Relaxed structures from a DFT study of the reaction H* → H(g) (desorption of a radical) at a surface C atom on H-covered 4H-SiC(000-1)

They can include metastable forms and reference structures, such as a clean host or a free molecule. Learned potentials proposed many of the starting structures, and made any amorphous part.

A slab (C48H24Si48), relaxed in r2SCAN+rVV10 with the first 36 atoms held:
120
Lattice="10.6518 0 0 -5.3259 9.2247 0 0 0 22.5" pbc="T T F"
H 3.551 0 6
H 8.877 0 6
H 0.888 1.538 6
H 6.213 1.538 6
H -1.775 3.075 6
H 3.551 3.075 6
H 0.888 4.612 6
H 6.213 4.612 6
H -1.775 6.15 6
H 3.551 6.15 6
H -4.438 7.687 6
H 0.888 7.687 6
Si 3.551 0 7.49
Si 8.877 0 7.49
Si 0.888 1.538 7.49
Si 6.213 1.538 7.49
Si -1.775 3.075 7.49
Si 3.551 3.075 7.49
Si 0.888 4.612 7.49
Si 6.213 4.612 7.49
Si -1.775 6.15 7.49
Si 3.551 6.15 7.49
Si -4.438 7.687 7.49
Si 0.888 7.687 7.49
C 0 0 8.117
C 5.326 0 8.117
C 2.663 1.538 8.117
C 7.989 1.538 8.117
C 0 3.075 8.117
C 5.326 3.075 8.117
C -2.663 4.612 8.117
C 2.663 4.612 8.117
C 0 6.15 8.117
C 5.326 6.15 8.117
C -2.663 7.687 8.117
C 2.663 7.687 8.117
Si 0 0 10.007
Si 5.326 0 10.007
Si 2.663 1.537 10.007
Si 7.989 1.537 10.007
Si 0 3.075 10.007
Si 5.326 3.075 10.007
Si -2.663 4.612 10.007
Si 2.663 4.613 10.007
Si 0 6.15 10.007
Si 5.326 6.15 10.007
Si -2.663 7.687 10.007
Si 2.663 7.687 10.007
C 3.551 0 10.642
C 8.876 0 10.642
C 0.888 1.537 10.642
C 6.214 1.537 10.642
C -1.775 3.075 10.642
C 3.551 3.075 10.642
C 0.888 4.612 10.642
C 6.214 4.612 10.642
C -1.775 6.15 10.642
C 3.551 6.15 10.642
C -4.438 7.687 10.642
C 0.887 7.687 10.642
Si 3.551 0 12.525
Si 8.877 0 12.525
Si 0.888 1.537 12.525
Si 6.214 1.537 12.525
Si -1.775 3.075 12.525
Si 3.551 3.075 12.525
Si 0.888 4.612 12.525
Si 6.213 4.612 12.525
Si -1.775 6.15 12.525
Si 3.55 6.15 12.525
Si -4.438 7.687 12.525
Si 0.888 7.687 12.525
C 1.775 0 13.155
C 7.101 0 13.155
C -0.888 1.538 13.155
C 4.438 1.537 13.155
C 1.775 3.075 13.155
C 7.101 3.075 13.155
C -0.888 4.613 13.155
C 4.438 4.612 13.155
C -3.551 6.15 13.155
C 1.775 6.15 13.155
C -0.888 7.688 13.155
C 4.438 7.687 13.155
Si 1.775 0 15.046
Si 7.101 0 15.045
Si -0.888 1.538 15.046
Si 4.438 1.538 15.045
Si 1.775 3.075 15.046
Si 7.101 3.075 15.046
Si -0.888 4.613 15.045
Si 4.438 4.612 15.046
Si -3.551 6.15 15.045
Si 1.775 6.15 15.045
Si -0.888 7.687 15.045
Si 4.438 7.687 15.046
C 3.551 0 15.642
C 8.877 0 15.642
C 0.888 1.538 15.642
C 6.214 1.538 15.642
C -1.775 3.075 15.642
C 3.551 3.075 15.642
C 0.887 4.612 15.642
C 6.213 4.613 15.642
C 3.55 6.15 15.642
C -1.775 6.15 15.642
C -4.438 7.687 15.642
C 0.888 7.687 15.642
H 3.551 0.001 16.743
H 8.877 0 16.743
H 0.888 1.537 16.743
H 6.214 1.537 16.743
H -1.775 3.075 16.743
H 3.551 3.075 16.743
H 0.887 4.612 16.743
H 6.213 4.613 16.743
H 3.551 6.15 16.743
H -1.776 6.15 16.743
H -4.438 7.687 16.743
H 0.888 7.688 16.743

A slab (C48H23Si48, net moment 1 μB), relaxed in r2SCAN+rVV10 with the first 36 atoms held:
119
Lattice="10.6518 0 0 -5.3259 9.2247 0 0 0 22.5" pbc="T T F"
H 3.551 0 6
H 8.877 0 6
H 0.888 1.538 6
H 6.213 1.538 6
H -1.775 3.075 6
H 3.551 3.075 6
H 0.888 4.612 6
H 6.213 4.612 6
H -1.775 6.15 6
H 3.551 6.15 6
H -4.438 7.687 6
H 0.888 7.687 6
Si 3.551 0 7.49
Si 8.877 0 7.49
Si 0.888 1.538 7.49
Si 6.213 1.538 7.49
Si -1.775 3.075 7.49
Si 3.551 3.075 7.49
Si 0.888 4.612 7.49
Si 6.213 4.612 7.49
Si -1.775 6.15 7.49
Si 3.551 6.15 7.49
Si -4.438 7.687 7.49
Si 0.888 7.687 7.49
C 0 0 8.117
C 5.326 0 8.117
C 2.663 1.538 8.117
C 7.989 1.538 8.117
C 0 3.075 8.117
C 5.326 3.075 8.117
C -2.663 4.612 8.117
C 2.663 4.612 8.117
C 0 6.15 8.117
C 5.326 6.15 8.117
C -2.663 7.687 8.117
C 2.663 7.687 8.117
Si 0 0 10.007
Si 5.326 0 10.007
Si 2.663 1.538 10.008
Si 7.989 1.538 10.007
Si 0 3.075 10.007
Si 5.325 3.075 10.008
Si -2.662 4.612 10.007
Si 2.663 4.612 10.008
Si 5.326 6.15 10.007
Si 0 6.15 10.007
Si -2.663 7.687 10.007
Si 2.663 7.688 10.007
C 3.55 -0.001 10.641
C 8.876 0 10.642
C 0.887 1.537 10.641
C 6.214 1.537 10.641
C -1.775 3.075 10.642
C 3.551 3.075 10.645
C 0.887 4.613 10.641
C 6.214 4.612 10.641
C -1.775 6.15 10.642
C 3.55 6.15 10.641
C -4.438 7.687 10.642
C 0.888 7.687 10.642
Si 8.877 0 12.525
Si 0.885 1.535 12.524
Si 6.217 1.536 12.524
Si -1.775 3.075 12.526
Si 3.551 3.075 12.533
Si 0.885 4.614 12.524
Si 6.217 4.614 12.524
Si -1.775 6.15 12.525
Si 3.55 6.153 12.524
Si -4.438 7.687 12.526
Si 0.888 7.687 12.526
Si -1.776 9.221 12.524
C 4.442 1.53 13.147
C 1.767 3.075 13.147
C 4.442 4.619 13.147
C 1.775 0 13.156
C 7.102 -0.001 13.156
C 9.763 1.537 13.156
C 7.101 3.075 13.156
C -0.889 4.613 13.156
C 1.775 6.149 13.155
C -3.55 6.151 13.156
C -0.887 7.686 13.156
C 4.438 7.689 13.156
Si 1.776 0.001 15.047
Si 9.762 1.537 15.047
Si 7.1 3.075 15.047
Si -0.89 4.613 15.047
Si 1.776 6.149 15.047
Si -3.549 6.151 15.047
Si -0.887 7.685 15.047
Si 4.439 7.689 15.047
Si 1.777 9.223 15.047
Si 4.445 1.525 15.052
Si 1.762 3.075 15.051
Si 4.445 4.624 15.051
C 3.551 3.075 15.488
C 8.877 0 15.644
C 0.885 1.535 15.646
C 6.218 1.536 15.647
C -1.776 3.075 15.643
C 0.884 4.615 15.646
C 6.217 4.614 15.647
C -1.775 6.15 15.644
C 3.55 6.154 15.647
C -4.438 7.688 15.643
C 0.888 7.687 15.643
C -1.776 9.221 15.647
H 8.876 0 16.745
H 0.882 1.533 16.747
H 6.221 1.535 16.747
H -1.776 3.075 16.743
H 0.882 4.617 16.747
H 6.22 4.614 16.747
H -1.775 6.15 16.745
H 3.549 6.157 16.747
H -4.438 7.688 16.744
H 0.888 7.687 16.744
H -1.777 9.218 16.747
